Relaxed surfaces of TaZr3C4 (Pm-3m)

Miller indices refer to the conventional cell with roughly a = 4.7 Å. A slab's termination, or an adsorbate's site, needn't be the most stable one. Unless it was free, the lattice is the bulk crystal's, which may come from another functional.

A (100) slab (12 C, 3 Ta and 9 Zr atoms), relaxed in r2SCAN with the first 8 atoms held:
24
Lattice="4.6402 0 0 0 4.6402 0 0 0 26.6005" pbc="T T F"
C 0 0 12.14
Zr 2.32 0 12.14
Zr 0 2.32 12.14
C 2.32 2.32 12.14
Ta 0 0 14.46
C 2.32 0 14.46
C 0 2.32 14.46
Zr 2.32 2.32 14.46
C 2.32 2.32 7.468
C 0 0 7.634
Zr 2.32 0 7.577
Zr 0 2.32 7.577
Ta 0 0 9.837
C 2.32 0 9.794
C 0 2.32 9.794
Zr 2.32 2.32 9.847
Zr 2.32 0 16.748
Zr 0 2.32 16.748
C 0 0 16.83
C 2.32 2.32 16.829
Ta 0 0 18.905
C 2.32 0 19.102
C 0 2.32 19.102
Zr 2.32 2.32 19.062

A (110) slab (16 C, 4 Ta and 12 Zr atoms), relaxed in r2SCAN:
32
Lattice="4.6402 0 0 0 6.5622 0 0 0 28.1245" pbc="T T F"
C 0 4.76 7.73
Zr 2.32 4.835 7.677
Zr 0 6.513 9.148
C 2.32 6.471 9.055
C 2.32 3.342 9.181
Ta 0 3.447 9.326
C 0 1.638 10.716
Zr 2.32 1.66 10.69
C 0 4.961 10.773
Zr 2.32 4.956 10.865
Ta 0 0.021 12.441
C 2.32 0.029 12.423
C 2.32 3.285 12.417
Zr 0 3.282 12.461
Zr 2.32 1.643 14.031
C 0 1.654 14.062
C 0 4.936 14.063
Zr 2.32 4.924 14.093
Zr 0 0.001 15.663
C 2.32 0.004 15.707
Ta 0 3.302 15.684
C 2.32 3.31 15.702
Zr 2.32 1.675 17.259
C 0 1.68 17.352
C 0 4.919 17.409
Zr 2.32 4.941 17.434
Ta 0 0.166 18.799
C 2.32 0.061 18.944
Zr 0 3.232 18.977
C 2.32 3.19 19.069
C 0 1.479 20.394
Zr 2.32 1.554 20.448

A (310) slab (28 C, 7 Ta and 21 Zr atoms), relaxed in r2SCAN with the first 20 atoms held:
56
Lattice="4.6402 0 0 0 14.6736 0 0 0 25.2715" pbc="T T F"
Zr 0 4.402 11.168
C 2.32 4.402 11.168
Ta 0 11.739 11.168
C 2.32 11.739 11.168
C 0 2.201 11.902
Zr 2.32 2.201 11.902
C 0 9.538 11.902
Zr 2.32 9.538 11.902
Zr 0 0 12.636
C 2.32 0 12.636
Ta 0 7.337 12.636
C 2.32 7.337 12.636
C 0 5.136 13.369
Zr 2.32 5.136 13.369
C 0 12.473 13.369
Zr 2.32 12.473 13.369
Ta 0 2.935 14.103
C 2.32 2.935 14.103
Zr 0 10.272 14.103
C 2.32 10.272 14.103
Zr 2.32 0.588 7.571
C 0 0.658 7.657
C 2.32 5.724 8.215
C 2.32 13.233 8.189
Zr 0 13.188 8.323
Ta 0 5.649 8.446
C 0 3.707 8.956
Zr 2.32 3.691 9.057
C 0 11.037 9.058
Zr 2.32 11.032 9.063
Ta 0 1.449 9.586
C 2.32 1.447 9.597
C 2.32 8.9 9.697
Zr 0 8.901 9.762
C 0 6.587 10.299
Zr 2.32 6.67 10.34
C 0 13.906 10.422
Zr 2.32 13.951 10.482
C 0 8.072 14.83
Zr 2.32 8.066 14.77
C 0 0.686 14.96
Zr 2.32 0.662 14.95
Ta 0 13.069 15.388
C 2.32 13.139 15.552
Zr 0 5.847 15.672
C 2.32 5.905 15.76
C 0 3.556 16.195
Zr 2.32 3.609 16.215
Zr 2.32 11.022 16.249
C 0 11.085 16.307
Ta 0 8.814 16.781
Zr 0 1.567 16.989
C 2.32 1.621 17.031
C 2.32 8.861 16.98
Zr 2.32 6.887 17.735
C 0 6.977 17.73
